Relaxed surfaces of EuCa3S2Se2 (I4/mmm)

Miller indices refer to the conventional cell with roughly a = 5.9 Å, c = 11.8 Å. A slab's termination, or an adsorbate's site, needn't be the most stable one. Unless it was free, the lattice is the bulk crystal's, which may come from another functional.

A (001) slab (6 Ca, 2 Eu, 4 S and 4 Se atoms, net moment 14 μB), relaxed in r2SCAN+rVV10 with the first 8 atoms held:
16
Lattice="5.8381 0 0 0 5.8381 0 0 0 24.2951" pbc="T T F"
Eu 0 0 10.706
S 2.919 0 10.706
S 0 2.919 10.706
Ca 2.919 2.919 10.706
Ca 2.919 0 13.636
Ca 0 2.919 13.636
Se 2.919 2.919 13.589
Se 0 0 13.683
Se 0 0 7.668
Se 2.919 2.919 7.754
Ca 2.919 0 7.899
Ca 0 2.919 7.899
Ca 0 0 16.506
S 2.919 0 16.54
S 0 2.919 16.54
Eu 2.919 2.919 16.554

A (100) slab (12 Ca, 4 Eu, 8 S and 8 Se atoms, net moment 28 μB), relaxed in r2SCAN+rVV10:
32
Lattice="5.8381 0 0 0 11.7176 0 0 0 24.2172" pbc="T T F"
Se 2.919 2.872 7.614
Se 2.919 8.846 7.614
S 0 0 7.768
Ca 0 2.904 7.783
S 0 5.859 7.774
Eu 2.919 5.859 7.78
Ca 0 8.813 7.783
Ca 2.919 0 7.89
Ca 2.919 2.933 10.605
Ca 0 5.859 10.624
S 2.919 5.859 10.626
Ca 2.919 8.784 10.605
Eu 0 0 10.67
S 2.919 0 10.687
Se 0 2.972 10.671
Se 0 8.745 10.671
Se 2.919 2.886 13.546
S 0 5.859 13.53
Eu 2.919 5.859 13.547
Se 2.919 8.831 13.546
S 0 0 13.591
Ca 2.919 0 13.593
Ca 0 2.925 13.612
Ca 0 8.792 13.612
Ca 0 5.859 16.327
Eu 0 0 16.437
S 2.919 0 16.443
Ca 2.919 2.955 16.434
S 2.919 5.859 16.449
Ca 2.919 8.763 16.434
Se 0 2.987 16.603
Se 0 8.731 16.603

A (301) slab (18 Ca, 6 Eu, 12 S and 12 Se atoms, net moment 42 μB), relaxed in r2SCAN+rVV10 with the first 20 atoms held:
48
Lattice="5.8381 0 0 -2.9191 17.8171 0 0 0 26.4985" pbc="T T F"
S 0 5.301 11.09
Eu 2.919 5.301 11.09
Ca 0 8.191 11.569
Se 2.919 8.237 11.577
S 0 11.081 12.049
Ca 2.919 11.081 12.049
Se 2.919 13.925 12.522
Ca 0 13.971 12.529
S 0 16.861 13.009
Eu 2.919 16.861 13.009
Ca 2.919 1.933 13.489
Se 0 1.98 13.497
Ca 0 4.823 13.969
S 2.919 4.823 13.969
Se 0 7.667 14.441
Ca 2.919 7.713 14.449
Eu 0 10.603 14.929
S 2.919 10.603 14.929
Se 0 13.539 15.417
Ca 2.919 13.493 15.409
Se 0 3.069 7.562
Ca 2.919 3.306 7.739
S 2.919 5.944 8.243
Ca 0 5.827 8.36
Se 0 8.683 8.59
Ca 2.919 8.738 8.743
S 2.919 11.576 9.233
Eu 0 11.564 9.25
Se 0 14.504 9.552
Ca 2.919 14.449 9.689
S 2.919 17.267 10.157
Ca 0 17.248 10.284
Ca 0 2.306 10.403
Se 2.919 2.333 10.481
Ca 0 16.407 16.032
S 2.919 16.436 15.969
Ca 0 1.564 16.296
Se 2.919 1.448 16.433
S 0 4.38 16.801
Eu 2.919 4.377 16.776
Ca 0 7.256 17.289
Se 2.919 7.258 17.435
Ca 2.919 10.102 17.66
S 0 10.07 17.784
Ca 0 12.915 18.241
Se 2.919 12.862 18.357
S 0 15.646 18.74
Eu 2.919 15.728 18.724

A (301) slab (18 Ca, 6 Eu, 12 S and 12 Se atoms, net moment 42 μB), relaxed in r2SCAN+rVV10 with the first 20 atoms held:
48
Lattice="5.8381 0 0 -2.9191 17.8171 0 0 0 26.5062" pbc="T T F"
Se 0 2.936 11.097
Ca 2.919 2.89 11.09
Ca 0 5.78 11.569
S 2.919 5.78 11.569
Se 0 8.623 12.042
Ca 2.919 8.669 12.049
Eu 0 11.559 12.529
S 2.919 11.559 12.529
Ca 2.919 14.449 13.009
Se 0 14.495 13.017
Ca 0 17.339 13.489
S 2.919 17.339 13.489
Ca 0 2.412 13.969
Se 2.919 2.365 13.961
S 0 5.301 14.449
Eu 2.919 5.301 14.449
Ca 0 8.191 14.929
Se 2.919 8.237 14.937
S 0 11.081 15.409
Ca 2.919 11.081 15.409
S 0 0.731 7.73
Ca 2.919 0.709 7.874
Se 2.919 3.459 8.128
Ca 0 3.454 8.261
S 0 6.317 8.757
Eu 2.919 6.316 8.782
Se 2.919 9.245 9.083
Ca 0 9.171 9.216
S 0 12.013 9.656
Ca 2.919 12.003 9.789
Se 2.919 14.837 10.055
Ca 0 14.786 10.186
S 0 17.754 10.531
Eu 2.919 17.774 10.492
Se 2.919 13.957 15.97
Ca 0 14.066 16.055
S 0 16.947 16.289
Eu 2.919 16.945 16.281
Ca 2.919 1.967 16.815
Se 0 1.987 16.964
Ca 0 4.83 17.185
S 2.919 4.8 17.307
Ca 2.919 7.611 17.752
Se 0 7.592 17.895
Eu 0 10.537 18.194
S 2.919 10.455 18.213
Ca 2.919 13.11 18.72
Se 0 13.42 18.93

A (105) slab (15 Ca, 5 Eu, 10 S and 10 Se atoms, net moment 35 μB), relaxed in r2SCAN+rVV10 with the first 16 atoms held:
40
Lattice="5.8381 0 0 -2.9191 15.7273 0 0 0 25.7905" pbc="T T F"
Se 0 8.674 10.949
Ca 2.919 8.692 10.992
Eu 0 15.201 11.536
S 2.919 15.201 11.536
Ca 0 5.983 12.08
Se 2.919 6 12.123
S 0 12.492 12.623
Ca 2.919 12.492 12.623
Se 0 3.256 13.124
Ca 2.919 3.274 13.167
Eu 0 9.783 13.711
S 2.919 9.783 13.711
Ca 0 0.565 14.255
Se 2.919 0.582 14.298
S 0 7.074 14.798
Ca 2.919 7.074 14.798
Se 0 1.028 7.661
Ca 2.919 0.924 7.905
Ca 0 7.355 8.443
S 2.919 7.51 8.364
Se 0 13.991 8.715
Ca 2.919 14.14 8.935
Eu 2.919 4.912 9.399
S 0 4.878 9.474
Se 2.919 11.413 9.915
Ca 0 11.483 10.072
Ca 0 2.172 10.338
S 2.919 2.163 10.388
Se 2.919 13.551 15.414
Ca 0 13.63 15.519
S 2.919 4.339 15.781
Eu 0 4.353 15.832
Ca 2.919 10.728 16.307
Se 0 10.921 16.533
S 0 1.736 16.908
Ca 2.919 1.741 16.887
Ca 0 8.257 17.308
Se 2.919 8.137 17.549
Eu 2.919 14.945 18.042
S 0 14.955 18.017

A (101) slab (6 Ca, 2 Eu, 4 S and 4 Se atoms, net moment 14 μB), relaxed in r2SCAN+rVV10 with the first 8 atoms held:
16
Lattice="5.8381 0 0 -2.9191 6.5457 0 0 0 24.6045" pbc="T T F"
Ca 0 1.32 10.343
Se 2.919 1.278 10.322
S 0 3.942 11.649
Eu 2.919 3.942 11.649
Ca 2.919 0.018 12.955
Se 0 0.06 12.976
Ca 0 2.64 14.262
S 2.919 2.64 14.262
Se 0 2.718 7.695
Ca 2.919 2.901 7.907
S 2.919 5.287 9.115
Ca 0 5.142 9.174
Ca 2.919 5.337 15.499
Se 0 5.193 15.59
S 0 1.223 16.74
Eu 2.919 1.281 16.747
